Relaxed structures from a DFT study of interstitial C in HfZrO4 (P21)

They can include metastable forms and reference structures, such as a clean host or a free molecule. Learned potentials proposed many of the starting structures, and made any amorphous part.

A periodic cell (CHf16O64Zr16, charge +2), relaxed in r2SCAN:
97
Lattice="-0.0046 0 10.5321 10.0993 0 5.2652 -0.0023 10.1551 5.266" pbc="T T T"
O 2.346 1.171 2.106
Zr 0.769 2.689 2.344
C 3.165 1.934 2.822
O 2.719 3.097 3.2
O 0.188 1.285 3.814
O 0.172 6.36 3.878
O 5.474 1.216 4.019
O 0.162 3.856 4.001
O 2.829 5.794 4.516
O 8.007 0.613 4.595
O 2.944 0.643 4.665
Hf 3.957 2.438 5.222
Hf 1.16 5.089 5.424
O 7.146 3.174 5.891
O 2.22 3.261 5.879
O 2.226 8.461 5.994
O 9.946 1.271 6.421
O 4.837 6.306 6.438
O 4.875 1.229 6.545
O 4.855 3.772 6.684
O 7.154 5.718 7.147
O 2.162 5.81 7.143
O 2.161 0.701 7.201
O 7.244 0.702 7.213
Zr 1.163 2.539 7.689
Zr 1.208 7.629 7.737
Zr 6.252 7.565 7.712
Zr 6.233 2.53 7.764
Zr 3.86 5.074 8.048
Zr 8.855 5.164 8.075
Zr 4.118 10.114 8.173
O 2.863 3.245 8.595
O 7.97 3.236 8.571
O 7.971 8.242 8.577
O 2.904 8.373 8.616
O 0.165 1.26 9.058
O 5.2 1.252 9.135
O 0.159 6.349 9.103
O 5.214 6.325 9.124
O 0.155 3.799 9.257
O 5.218 3.789 9.33
O 0.207 8.882 9.329
O 5.314 8.845 9.358
O 7.904 0.743 9.834
O 2.816 5.843 9.795
O 7.861 5.811 9.827
O 2.808 0.733 9.891
Hf 3.812 2.534 10.339
Hf 3.865 7.613 10.35
Hf 8.896 2.539 10.363
Hf 8.92 7.605 10.364
Hf 1.137 5.089 10.629
Hf 6.188 5.059 10.691
Hf 1.182 10.133 10.706
Hf 6.298 10.125 10.768
O 2.065 3.291 11.196
O 7.205 3.26 11.213
O 2.206 8.335 11.244
O 7.268 8.308 11.259
O 4.895 1.233 11.69
O 9.904 1.263 11.688
O 4.815 6.337 11.738
O 9.887 6.352 11.732
O 4.765 3.786 11.921
O 9.905 3.807 11.877
O 9.946 8.905 11.921
O 4.881 8.868 11.954
O 2.116 5.726 12.434
O 7.16 5.746 12.445
O 7.189 0.689 12.461
Zr 6.162 2.519 12.972
Zr 1.182 7.589 12.977
Zr 6.237 7.604 13.012
Zr 8.897 5.081 13.303
Zr 3.881 5.163 13.287
Zr 3.855 10.122 13.347
Zr 8.916 10.123 13.349
O 7.875 3.227 13.841
O 2.875 8.291 13.894
O 7.938 8.322 13.884
O 5.227 6.333 14.389
O 5.076 3.773 14.562
O 0.19 8.869 14.561
O 5.224 8.858 14.619
O 7.875 5.793 15.081
Hf 8.843 2.517 15.527
Hf 8.926 7.599 15.621
Hf 3.859 7.605 15.651
Hf 1.085 10.104 15.83
Hf 6.192 5.021 15.924
Hf 6.234 10.127 15.943
O 7.27 8.341 16.499
O 9.677 3.888 17.045
O 9.89 6.356 16.996
O 4.9 8.85 17.213
O 9.937 8.879 17.183
Zr 8.888 10.127 18.539

A periodic cell (CHf16O64Zr16, charge +2), relaxed in r2SCAN:
97
Lattice="-0.0046 0 10.5321 10.0993 0 5.2652 -0.0023 10.1551 5.266" pbc="T T T"
O 2.218 0.553 2.349
Zr 1.14 2.619 2.502
Zr 4.305 0.066 2.714
O 2.912 3.187 3.356
O 0.142 1.32 3.876
O 5.376 1.349 3.917
O 0.171 6.353 3.855
O 0.215 3.837 4.035
O 3.009 0.574 4.547
O 2.837 5.81 4.537
O 7.965 0.685 4.606
Hf 3.93 2.595 5.115
Hf 1.177 5.09 5.425
Hf 6.263 0.018 5.47
O 7.244 3.262 5.937
O 2.218 3.287 5.952
O 2.176 8.336 5.983
O 4.841 6.34 6.446
O 4.846 1.276 6.457
O 10.047 1.261 6.476
O 4.859 3.815 6.641
O 7.212 5.779 7.149
O 2.148 0.727 7.17
O 7.234 0.73 7.187
O 2.155 5.837 7.161
Zr 1.166 2.538 7.721
Zr 6.24 2.562 7.722
Zr 1.072 7.579 7.705
Zr 6.277 7.575 7.707
Zr 3.853 5.1 8.041
Zr 8.915 5.094 8.047
Zr 3.839 0.015 8.061
O 2.862 3.288 8.623
O 7.944 3.267 8.6
O 7.953 8.298 8.582
O 2.794 8.71 8.601
C 2.152 10.019 8.861
O 0.191 1.252 9.115
O 5.205 1.285 9.103
O 0.143 6.301 9.094
O 5.187 6.383 9.109
O 0.193 3.786 9.329
O 5.24 3.84 9.298
O 0.033 8.8 9.347
O 5.287 8.903 9.303
O 7.891 0.77 9.833
O 7.873 5.832 9.8
O 2.789 5.955 9.763
O 2.833 0.745 9.932
Hf 3.867 2.575 10.333
Hf 8.883 7.614 10.341
Hf 8.937 2.563 10.351
Hf 3.898 7.641 10.403
Hf 1.168 5.074 10.664
Hf 6.207 5.097 10.676
Hf 1.069 10.097 10.731
O 7.258 3.307 11.217
O 2.185 8.342 11.207
O 7.218 8.343 11.22
O 2.204 3.265 11.263
O 4.884 1.314 11.688
O 4.818 6.364 11.703
O 9.881 6.356 11.722
O 9.824 1.282 11.753
O 4.859 3.83 11.9
O 9.931 3.819 11.903
O 4.846 8.905 11.931
O 9.883 8.881 11.93
O 2.143 5.76 12.429
O 7.174 5.766 12.441
O 7.112 0.653 12.485
Zr 6.278 2.615 12.96
Zr 1.168 7.599 12.982
Zr 6.201 7.618 13.002
Zr 8.885 0.016 13.321
Zr 8.888 5.047 13.305
Zr 3.845 5.067 13.309
Zr 8.906 10.149 13.355
O 7.976 3.195 13.867
O 2.842 8.347 13.88
O 7.85 8.355 13.877
O 5.195 6.352 14.371
O 5.243 3.835 14.568
O 0.17 8.882 14.59
O 5.195 8.893 14.59
O 7.862 5.79 15.054
Hf 8.952 2.51 15.645
Hf 3.844 7.601 15.607
Hf 8.86 7.555 15.627
Hf 6.204 5.074 15.942
Hf 1.134 10.079 15.903
Hf 6.244 10.145 15.891
O 7.234 8.358 16.475
O 9.902 6.329 16.967
O 9.891 3.811 17.182
O 4.897 8.855 17.165
O 9.896 8.873 17.209

A periodic cell (CHf32O128Zr32, charge +4), relaxed in r2SCAN:
193
Lattice="10.1016 -10.1551 -0.0009 -10.1016 -10.1551 0.0009 -10.097 0 -10.5312" pbc="T T T"
Hf -13.967 -15.228 -10.375
Hf -9.013 -15.087 -10.421
Hf -19.335 -10.414 -10.413
Hf -8.917 -10.157 -10.362
Hf -3.883 -10.155 -10.374
Hf -8.919 -5.086 -10.376
Hf -13.937 -10.184 -10.345
Hf -13.953 -4.994 -10.327
O -12.975 -6.883 -9.854
O -12.956 -11.953 -9.833
O -7.922 -11.997 -9.842
O -2.894 -11.999 -9.848
O -7.869 -6.857 -9.822
O -2.776 -6.853 -9.822
O -7.94 -1.762 -9.814
O -7.708 -17.579 -9.719
C -17.686 -8.698 -9.735
O -10.334 -13.929 -9.336
O -5.251 -13.927 -9.305
O -15.34 -8.856 -9.339
O -10.29 -8.883 -9.331
O -5.224 -8.868 -9.335
O -0.142 -8.899 -9.276
O -10.28 -3.819 -9.338
O -5.235 -3.802 -9.344
O -5.234 -16.447 -9.211
O -10.116 -16.47 -9.127
O -0.26 -11.467 -9.129
O -15.329 -11.427 -9.117
O -10.275 -11.414 -9.122
O -5.241 -11.399 -9.135
O -10.276 -6.351 -9.13
O -5.194 -6.341 -9.143
O -7.87 -19.533 -8.671
O -7.962 -14.61 -8.655
O -12.994 -14.528 -8.616
O -2.862 -14.505 -8.624
O -13.001 -9.454 -8.591
O -7.934 -9.451 -8.614
O -2.885 -9.466 -8.619
O -7.92 -4.354 -8.617
Zr -13.94 -12.715 -8.062
Zr -8.914 -12.684 -8.056
Zr -3.881 -12.661 -8.054
Zr -13.925 -7.592 -8.067
Zr -8.906 -7.612 -8.068
Zr -3.847 -7.608 -8.072
Zr -8.9 -2.574 -8.036
Zr -9.039 -17.663 -7.83
Zr -11.305 -15.211 -7.735
Zr -6.234 -15.191 -7.731
Zr -11.261 -10.14 -7.724
Zr -6.229 -10.134 -7.736
Zr -1.22 -10.147 -7.699
Zr -11.26 -5.078 -7.727
Zr -6.219 -5.084 -7.747
Zr -16.157 -10.21 -7.619
O -7.233 -17.042 -7.199
O -12.241 -11.991 -7.197
O -7.201 -11.999 -7.199
O -2.166 -11.966 -7.176
O -12.24 -6.92 -7.189
O -7.195 -6.908 -7.174
O -2.082 -6.947 -7.218
O -7.196 -1.796 -7.182
O -9.914 -13.97 -6.687
O -4.854 -13.962 -6.672
O -9.894 -8.886 -6.66
O -4.847 -8.884 -6.684
O -9.91 -3.816 -6.663
O -4.874 -3.801 -6.67
O -14.905 -8.881 -6.633
O 0.198 -8.888 -6.629
O -4.865 -16.499 -6.508
O -14.921 -11.424 -6.456
O -9.881 -11.421 -6.454
O -4.858 -11.424 -6.47
O 0.21 -11.42 -6.482
O -9.89 -6.348 -6.453
O -4.818 -6.344 -6.488
O -9.93 -16.472 -6.408
O -7.252 -14.472 -5.997
O -2.19 -14.495 -5.975
O -2.184 -9.405 -5.963
O 2.85 -9.402 -6.04
O -7.254 -4.331 -5.97
O -2.204 -4.332 -5.995
O -12.261 -9.425 -5.942
O -7.234 -9.418 -5.94
Hf -6.216 -12.705 -5.454
Hf -6.206 -17.765 -5.428
Hf -11.267 -12.691 -5.445
Hf -1.16 -12.702 -5.437
Hf -11.246 -7.625 -5.423
Hf -6.201 -7.613 -5.448
Hf -1.172 -7.622 -5.391
Hf -6.234 -2.554 -5.429
Hf -8.9 -15.211 -5.075
Hf -3.866 -15.238 -5.117
Hf -8.908 -10.157 -5.086
Hf -3.849 -10.175 -5.131
Hf 1.193 -10.171 -5.081
Hf -13.937 -10.142 -5.063
Hf -8.92 -5.088 -5.085
Hf -3.889 -5.052 -5.113
O -2.83 -17.03 -4.568
O -2.839 -11.973 -4.57
O 2.204 -11.958 -4.567
O -2.834 -6.851 -4.596
O 2.22 -6.868 -4.576
O -2.828 -1.783 -4.561
O -7.85 -11.927 -4.531
O -7.863 -6.875 -4.509
O -5.229 -13.964 -4.078
O -0.19 -13.968 -4.06
O -5.205 -8.903 -4.103
O -0.179 -8.889 -4.057
O 4.863 -8.872 -4.061
O -5.257 -3.806 -4.066
O -0.181 -3.809 -4.087
O -10.25 -8.881 -4.041
O -5.221 -16.496 -3.885
O -10.256 -11.43 -3.856
O -5.201 -11.445 -3.876
O -0.174 -11.419 -3.873
O 4.874 -11.42 -3.877
O -5.228 -6.351 -3.892
O -0.148 -6.353 -3.863
O -0.152 -16.511 -3.84
O -7.912 -14.499 -3.365
O -2.875 -9.454 -3.37
O 2.181 -9.45 -3.367
O -2.892 -4.376 -3.362
O -2.888 -19.586 -3.332
O -2.886 -14.551 -3.345
O 2.164 -14.521 -3.334
O -7.887 -9.429 -3.253
Zr -3.788 -7.609 -2.894
Zr -3.861 -17.741 -2.801
Zr -8.911 -12.718 -2.811
Zr -3.824 -12.721 -2.8
Zr 1.188 -12.669 -2.809
Zr -8.881 -7.611 -2.786
Zr 1.208 -7.619 -2.784
Zr -3.882 -2.533 -2.809
Zr -6.153 -10.224 -2.594
Zr -6.211 -15.226 -2.474
Zr -1.188 -15.246 -2.478
Zr -11.312 -10.167 -2.503
Zr -1.161 -10.138 -2.469
Zr 3.887 -10.145 -2.462
Zr -1.172 -5.103 -2.509
Zr -6.226 -5.04 -2.503
O -2.087 -6.979 -1.976
O -2.108 -17.096 -1.916
O -2.157 -11.973 -1.924
O 2.895 -11.998 -1.925
O -7.286 -11.85 -1.851
O 2.913 -6.894 -1.925
O -2.207 -1.841 -1.927
O -7.125 -6.924 -1.811
O 0.182 -13.953 -1.398
O -4.88 -13.942 -1.404
O -9.881 -8.962 -1.39
O -4.904 -8.876 -1.431
O 0.196 -8.893 -1.394
O 5.262 -8.877 -1.402
O -4.888 -3.783 -1.391
O 0.171 -3.849 -1.434
O -4.636 -6.253 -1.332
O -4.83 -16.489 -1.215
O 0.272 -16.53 -1.156
O -4.88 -11.402 -1.203
O 0.197 -11.419 -1.208
O 5.234 -11.409 -1.205
O 0.215 -6.361 -1.198
O 0.075 -1.385 -1.241
O 2.864 -14.553 -0.686
O -2.195 -14.479 -0.717
O 7.952 -9.452 -0.676
O -2.208 -9.423 -0.703
O 2.86 -9.411 -0.706
O -2.199 -4.392 -0.734
O 2.83 -4.283 -0.731
O -7.354 -9.303 -0.315
Hf -5.822 -7.455 -0.328
Hf -1.156 -17.806 -0.166
Hf -6.234 -12.692 -0.164
Hf -1.185 -12.657 -0.181
Hf 3.875 -12.681 -0.171
Hf -1.159 -7.619 -0.176
Hf 3.89 -7.615 -0.171
Hf -1.277 -2.653 -0.184

A periodic cell (CHf32O128Zr32, charge +4), relaxed in r2SCAN:
193
Lattice="10.1016 -10.1551 -0.0009 -10.1016 -10.1551 0.0009 -10.097 0 -10.5312" pbc="T T T"
Hf -14.004 -15.192 -10.395
Hf -8.92 -15.235 -10.377
Hf -19.03 -10.163 -10.367
Hf -3.856 -10.194 -10.376
Hf -8.962 -10.136 -10.378
Hf -13.988 -5.084 -10.366
Hf -8.943 -5.075 -10.374
Hf -13.983 -10.168 -10.34
O -7.921 -17.032 -9.85
O -12.96 -6.879 -9.856
O -7.941 -6.905 -9.855
O -12.963 -11.979 -9.829
O -2.825 -11.959 -9.837
O -7.841 -11.891 -9.781
O -2.853 -6.879 -9.8
O -7.916 -1.797 -9.825
O -10.313 -13.953 -9.316
O -5.249 -13.97 -9.338
O -15.353 -8.882 -9.32
O -10.331 -8.863 -9.327
O -5.31 -8.894 -9.251
O -0.197 -8.888 -9.333
O -10.305 -3.792 -9.338
O -5.24 -3.789 -9.315
O -5.202 -11.455 -9.152
O -10.293 -11.417 -9.156
O -5.324 -6.309 -9.246
O -10.344 -16.51 -9.118
O -5.24 -16.502 -9.136
O -15.342 -11.419 -9.118
O -0.193 -11.413 -9.125
O -10.301 -6.329 -9.139
O -7.949 -19.599 -8.612
O -13.012 -14.589 -8.596
O -7.965 -14.535 -8.618
O -2.889 -14.51 -8.623
O -13.007 -9.472 -8.591
O -8.03 -9.46 -8.6
O -2.924 -9.463 -8.604
O -7.97 -4.378 -8.617
Zr -4.007 -7.584 -8.321
Zr -8.879 -17.758 -8.109
Zr -13.965 -12.667 -8.068
Zr -8.962 -12.685 -8.094
Zr -3.841 -12.688 -8.066
Zr -13.966 -7.611 -8.061
Zr -8.944 -7.577 -8.07
Zr -8.915 -2.533 -8.061
Zr -6.423 -10.353 -7.86
Zr -11.235 -15.127 -7.782
Zr -1.158 -10.158 -7.802
Zr -6.224 -15.213 -7.748
Zr -16.325 -10.135 -7.731
Zr -11.277 -10.14 -7.728
Zr -11.289 -5.07 -7.737
Zr -6.262 -5.039 -7.738
O -7.203 -17.068 -7.196
O -7.234 -12.078 -7.186
O -12.223 -12.039 -7.204
O -12.252 -6.914 -7.191
O -7.188 -6.928 -7.202
O -7.214 -1.827 -7.181
O -2.196 -11.886 -7.139
O -2.338 -7.357 -6.995
O -9.911 -13.934 -6.666
O -4.868 -13.914 -6.671
O -14.965 -8.866 -6.654
O -9.881 -8.879 -6.657
O -9.928 -3.791 -6.662
O -4.861 -3.774 -6.656
O 0.205 -8.87 -6.644
O -4.877 -6.289 -6.553
O -4.854 -16.477 -6.48
O -9.908 -16.442 -6.542
O -14.945 -11.406 -6.476
O -9.886 -11.41 -6.481
O 0.178 -11.396 -6.472
O -4.925 -11.307 -6.465
O -9.898 -6.334 -6.466
O -4.258 -8.593 -6.306
O -7.228 -14.51 -5.96
O -2.213 -14.467 -5.978
O -12.284 -9.431 -5.963
O -7.073 -9.416 -6.041
O 2.872 -9.434 -5.957
C -2.995 -8.112 -5.995
O -2.177 -4.45 -5.993
O -7.25 -4.332 -5.98
O -2.211 -9.262 -5.805
Hf -6.217 -17.769 -5.437
Hf -11.26 -12.684 -5.434
Hf -6.221 -12.722 -5.415
Hf -1.152 -12.704 -5.434
Hf -11.269 -7.621 -5.434
Hf -6.243 -7.578 -5.423
Hf -6.217 -2.514 -5.444
Hf -0.769 -7.592 -5.344
Hf -3.947 -5.003 -5.174
Hf -8.888 -15.191 -5.088
Hf -3.87 -15.241 -5.101
Hf -13.974 -10.153 -5.095
Hf 1.245 -10.218 -5.075
Hf -8.894 -10.141 -5.113
Hf -8.933 -5.064 -5.095
Hf -3.97 -10.328 -4.913
O -2.884 -7.29 -4.853
O -2.845 -17.033 -4.559
O 2.201 -11.982 -4.556
O -7.886 -11.947 -4.58
O -7.858 -6.857 -4.559
O 2.127 -6.923 -4.604
O -2.856 -1.84 -4.588
O -2.853 -12 -4.532
O -5.237 -13.977 -4.056
O -0.2 -13.971 -4.058
O -10.28 -8.886 -4.075
O 4.861 -8.888 -4.055
O -5.266 -3.81 -4.083
O -0.196 -3.803 -4.07
O -5.308 -8.929 -3.998
O -0.122 -8.922 -4.019
O -5.26 -16.512 -3.883
O -0.16 -16.51 -3.865
O -10.266 -11.408 -3.899
O -0.184 -11.44 -3.858
O 4.879 -11.435 -3.867
O -5.117 -6.367 -3.912
O -0.168 -6.332 -3.859
O -5.248 -11.487 -3.808
O -7.936 -14.525 -3.359
O -7.948 -9.455 -3.374
O -2.904 -4.466 -3.416
O -2.893 -19.616 -3.341
O -2.901 -14.562 -3.322
O 2.158 -14.541 -3.343
O -2.935 -9.541 -3.271
O 2.189 -9.465 -3.322
Zr -3.877 -17.769 -2.807
Zr -8.929 -12.68 -2.803
Zr 1.183 -12.71 -2.78
Zr -8.92 -7.62 -2.794
Zr -3.861 -2.563 -2.814
Zr -3.849 -12.745 -2.737
Zr -3.915 -7.697 -2.726
Zr 1.221 -7.635 -2.745
Zr -6.221 -15.217 -2.473
Zr -1.179 -15.249 -2.468
Zr -11.286 -10.156 -2.487
Zr 3.893 -10.166 -2.458
Zr -6.23 -5.101 -2.487
Zr -1.198 -5.054 -2.459
Zr -6.279 -10.161 -2.424
Zr -1.18 -10.177 -2.439
O -2.163 -6.951 -2.037
O -2.146 -1.866 -1.959
O -2.157 -17.082 -1.905
O -7.229 -11.996 -1.91
O -2.149 -12.003 -1.91
O 2.889 -11.995 -1.913
O -7.183 -6.934 -1.943
O 2.908 -6.905 -1.941
O -4.879 -13.971 -1.378
O 0.176 -13.975 -1.384
O -9.927 -8.886 -1.407
O -4.883 -8.9 -1.361
O 0.176 -8.894 -1.39
O 5.236 -8.895 -1.363
O -4.875 -3.835 -1.425
O 0.185 -3.808 -1.409
O -4.838 -16.502 -1.233
O 0.205 -16.514 -1.2
O 5.264 -11.452 -1.211
O -9.913 -11.423 -1.209
O -4.869 -11.436 -1.179
O 0.197 -11.432 -1.199
O -4.855 -6.367 -1.206
O 0.173 -6.35 -1.216
O -2.213 -14.489 -0.701
O 2.845 -14.507 -0.717
O -7.271 -9.408 -0.702
O -2.209 -9.42 -0.691
O 2.835 -9.407 -0.695
O 7.906 -9.439 -0.695
O 2.849 -4.354 -0.703
O -2.215 -4.349 -0.732
Hf -1.157 -17.79 -0.199
Hf -6.248 -12.695 -0.152
Hf -1.189 -12.69 -0.179
Hf 3.881 -12.717 -0.193
Hf -6.223 -7.613 -0.154
Hf -1.192 -7.618 -0.177
Hf 3.83 -7.612 -0.213
Hf -1.169 -2.55 -0.191

A periodic cell (CHf16O64Zr16, charge +4), relaxed in r2SCAN:
97
Lattice="-0.0046 0 10.5321 10.0993 0 5.2652 -0.0023 10.1551 5.266" pbc="T T T"
O 2.115 0.321 2.224
Zr 1.136 2.607 2.535
Zr 4.265 0.07 2.711
O 2.921 3.13 3.369
O 0.182 6.345 3.867
O 0.155 1.327 3.961
O 5.237 1.345 3.972
O 0.194 3.824 4.043
O 2.659 0.298 4.378
O 7.918 0.724 4.621
O 2.887 5.745 4.574
Hf 3.948 2.658 5.164
Hf 1.19 5.034 5.401
Hf 6.222 0.019 5.494
Hf 1.025 0.034 5.693
O 2.139 8.245 5.889
O 2.169 3.186 5.952
O 7.224 3.269 5.985
O 4.791 1.278 6.484
O 10.015 1.26 6.52
O 4.82 6.354 6.508
O 4.84 3.834 6.663
O 7.234 5.836 7.146
O 2.134 0.718 7.202
O 7.209 0.726 7.215
O 2.123 5.718 7.176
Zr 1.075 7.463 7.555
Zr 6.236 7.596 7.738
Zr 1.149 2.591 7.791
Zr 6.23 2.575 7.759
Zr 8.91 0.06 8.049
Zr 3.871 0.003 8.107
Zr 3.859 5.111 8.106
Zr 8.909 5.09 8.076
O 2.843 8.531 8.476
O 2.87 3.28 8.645
O 7.932 3.251 8.636
O 7.928 8.324 8.6
C 2.033 9.675 8.652
O 0.774 9.184 8.974
O 5.221 1.288 9.145
O 0.112 6.453 9.13
O 0.18 1.28 9.177
O 5.196 6.396 9.162
O 0.188 3.855 9.348
O 5.238 3.851 9.32
O 5.244 8.927 9.317
O 7.868 5.823 9.811
O 2.806 5.924 9.811
O 2.844 0.716 9.938
O 7.923 0.739 9.857
Hf 8.885 7.614 10.325
Hf 3.86 2.577 10.358
Hf 8.912 2.572 10.382
Hf 3.888 7.639 10.449
Hf 6.242 0.015 10.654
Hf 1.188 5.075 10.719
Hf 6.209 5.106 10.712
O 2.16 8.348 11.246
O 2.189 3.25 11.288
O 7.237 3.3 11.265
O 7.223 8.353 11.258
O 4.853 1.33 11.728
O 9.867 6.303 11.688
O 4.851 6.398 11.764
O 9.851 8.857 11.848
O 9.782 1.305 11.862
O 4.857 3.842 11.925
O 9.922 3.814 11.93
O 4.866 8.908 11.953
O 7.056 0.643 12.532
O 2.161 5.76 12.469
O 7.198 5.798 12.475
Zr 6.262 2.621 13.005
Zr 1.179 7.592 12.995
Zr 6.279 7.644 13.021
Zr 3.877 5.086 13.328
Zr 8.9 5.062 13.316
Zr 8.834 0.04 13.383
O 7.977 3.207 13.89
O 2.888 8.315 13.868
O 8.128 8.355 13.939
O 5.238 6.368 14.41
O 0.171 8.898 14.52
O 5.255 3.851 14.588
O 5.267 8.903 14.57
O 7.857 5.745 15.092
Hf 3.876 7.593 15.599
Hf 8.938 2.549 15.673
Hf 8.757 7.43 15.721
Hf 1.12 10.072 15.904
Hf 6.172 5.085 15.989
O 7.169 8.331 16.474
O 9.917 6.312 17.018
O 9.833 8.875 17.09
O 9.893 3.801 17.214
O 4.87 8.88 17.153

A periodic cell (CHf32O128Zr32, charge +4), relaxed in r2SCAN:
193
Lattice="10.1016 -10.1551 -0.0009 -10.1016 -10.1551 0.0009 -10.097 0 -10.5312" pbc="T T T"
Hf -13.981 -15.23 -10.359
Hf -8.926 -15.217 -10.358
Hf -8.927 -10.158 -10.363
Hf -3.909 -10.13 -10.356
Hf -8.905 -5.076 -10.355
Hf -13.945 -10.148 -10.317
Hf -14.019 -5.067 -10.327
Hf -19.173 -10.135 -10.123
O -7.91 -17.087 -9.847
O -7.917 -11.975 -9.846
O -2.946 -11.98 -9.839
O -12.96 -11.949 -9.83
O -12.97 -6.884 -9.819
O -7.896 -6.856 -9.821
O -2.872 -6.869 -9.818
O -7.933 -1.819 -9.828
O -10.308 -13.96 -9.339
O -5.262 -13.953 -9.304
O -15.409 -8.887 -9.337
O -10.304 -8.886 -9.321
O -5.265 -8.867 -9.323
O -10.279 -3.845 -9.304
O -5.267 -3.794 -9.335
O -0.257 -11.441 -9.243
O -0.284 -8.852 -9.223
O -10.278 -16.489 -9.145
O -5.242 -16.487 -9.141
O -15.343 -11.426 -9.133
O -10.293 -11.425 -9.138
O -5.273 -11.403 -9.132
O -10.287 -6.358 -9.121
O -5.242 -6.332 -9.122
O -7.944 -19.595 -8.648
O -7.958 -14.554 -8.611
O -13.015 -14.518 -8.613
O -2.847 -14.475 -8.648
O -13.019 -9.451 -8.586
O -7.955 -9.454 -8.584
O -2.934 -9.476 -8.589
O -7.925 -4.378 -8.605
Zr -13.975 -12.692 -8.057
Zr -8.924 -12.702 -8.085
Zr -8.931 -7.616 -8.058
Zr -3.887 -7.607 -8.053
Zr -8.905 -2.569 -8.054
Zr -8.934 -17.731 -8.039
Zr -3.904 -12.671 -8.049
Zr -13.957 -7.612 -8.043
Zr -11.308 -15.23 -7.751
Zr -6.251 -15.221 -7.72
Zr -16.322 -10.163 -7.703
Zr -6.251 -10.151 -7.725
Zr -11.282 -10.147 -7.744
Zr -1.232 -10.142 -7.69
Zr -11.282 -5.095 -7.706
Zr -6.231 -5.083 -7.712
O -7.21 -17.068 -7.19
O -12.279 -11.98 -7.185
O -7.211 -11.998 -7.196
O -2.163 -11.986 -7.2
O -12.254 -6.935 -7.168
O -7.219 -6.926 -7.161
O -2.16 -6.925 -7.184
O -7.204 -1.856 -7.194
O -9.935 -13.978 -6.688
O -4.869 -13.975 -6.667
O -14.959 -8.9 -6.664
O -9.917 -8.912 -6.657
O -4.891 -8.891 -6.655
O -9.906 -3.836 -6.658
O -4.877 -3.809 -6.658
O 0.195 -8.888 -6.642
O -9.913 -16.511 -6.49
O -4.855 -16.513 -6.481
O -14.965 -11.424 -6.46
O -9.914 -11.44 -6.508
O -4.859 -11.432 -6.476
O 0.2 -11.431 -6.509
O -4.852 -6.346 -6.457
O -9.907 -6.372 -6.441
O -7.246 -14.513 -5.98
O -2.204 -14.504 -5.971
O 2.85 -9.434 -5.986
O -2.223 -4.343 -5.979
O -12.277 -9.442 -5.939
O -2.192 -9.409 -5.949
O -7.244 -4.368 -5.933
O -7.26 -9.45 -5.839
Hf -11.317 -12.707 -5.477
Hf -6.221 -12.726 -5.463
Hf -6.219 -17.794 -5.435
Hf -1.152 -12.711 -5.448
Hf -11.264 -7.648 -5.413
Hf -6.242 -7.599 -5.441
Hf -1.156 -7.61 -5.433
Hf -6.229 -2.546 -5.42
Hf -8.913 -15.292 -5.151
Hf -8.973 -10.247 -5.153
Hf -3.878 -15.258 -5.11
Hf -13.982 -10.166 -5.097
Hf -3.844 -10.179 -5.146
Hf 1.161 -10.161 -5.092
Hf -8.928 -5.102 -5.077
Hf -3.89 -5.067 -5.094
O -2.847 -17.051 -4.565
O -7.938 -12.048 -4.622
O -2.826 -11.968 -4.587
O 2.199 -11.962 -4.567
O 2.193 -6.914 -4.588
O -7.91 -6.946 -4.494
O -2.837 -6.871 -4.547
O -2.858 -1.814 -4.533
O -5.253 -13.978 -4.069
O -0.193 -13.97 -4.062
O -5.225 -8.857 -4.079
O 4.872 -8.893 -4.065
O -0.215 -3.867 -4.118
O -10.177 -8.904 -4.018
O -0.229 -8.895 -4.047
O -5.232 -3.788 -4.033
O -5.238 -16.511 -3.87
O -10.341 -11.47 -3.931
O -5.176 -11.459 -3.903
O -0.183 -11.427 -3.877
O 4.884 -11.426 -3.85
O -0.173 -6.362 -3.873
O -5.233 -6.336 -3.859
O -0.198 -16.508 -3.842
O -7.953 -14.576 -3.379
O -2.9 -14.557 -3.351
O 2.155 -9.45 -3.353
O -2.858 -19.591 -3.348
O 2.146 -14.563 -3.319
O -2.99 -9.504 -3.293
O -2.884 -4.367 -3.328
Zr -9.014 -12.86 -2.978
O -7.971 -9.836 -3.046
Zr -3.874 -17.751 -2.797
Zr -3.797 -12.75 -2.817
Zr 1.18 -12.682 -2.799
Zr -3.822 -7.554 -2.81
Zr 1.189 -7.621 -2.792
Zr -3.841 -2.518 -2.784
Zr -8.969 -7.544 -2.723
Zr -5.815 -10.109 -2.56
Zr -6.214 -15.237 -2.468
Zr -1.179 -15.206 -2.456
Zr 3.865 -10.152 -2.469
Zr -11.313 -10.108 -2.468
Zr -1.183 -10.143 -2.463
Zr -6.228 -5.058 -2.469
Zr -1.182 -5.101 -2.491
O -7.246 -11.779 -2.057
O -2.157 -17.062 -1.908
O -2.14 -12.004 -1.934
O 2.901 -12 -1.923
C -8.052 -10.636 -1.885
O -7.181 -7.029 -1.894
O -2.133 -6.927 -1.925
O 2.88 -6.884 -1.913
O -1.975 -1.815 -1.84
O -9.309 -11.129 -1.563
O -4.902 -13.927 -1.4
O 0.187 -13.948 -1.39
O 0.176 -8.862 -1.39
O 5.232 -8.874 -1.403
O -4.86 -3.79 -1.389
O 0.107 -3.691 -1.402
O -9.948 -8.833 -1.312
O -4.868 -8.816 -1.318
O -4.867 -16.479 -1.205
O 0.2 -16.471 -1.212
O -4.839 -11.402 -1.229
O 0.19 -11.402 -1.214
O 5.272 -11.415 -1.212
O -4.842 -6.306 -1.205
O 0.192 -6.295 -1.198
O -7.432 -9.856 -0.895
O 2.796 -4.224 -0.757
O -2.219 -14.483 -0.711
O 2.878 -14.539 -0.688
O -2.2 -9.418 -0.688
O 2.845 -9.411 -0.699
O 7.903 -9.425 -0.686
O -2.241 -4.419 -0.71
Hf -1.205 -17.742 -0.157
Hf -1.17 -12.682 -0.167
Hf 3.878 -12.687 -0.173
Hf -1.167 -7.606 -0.151
Hf 3.868 -7.614 -0.167
Hf -6.211 -12.696 -0.109
Hf -6.151 -7.498 -0.111
Hf -1.368 -2.739 -0.056
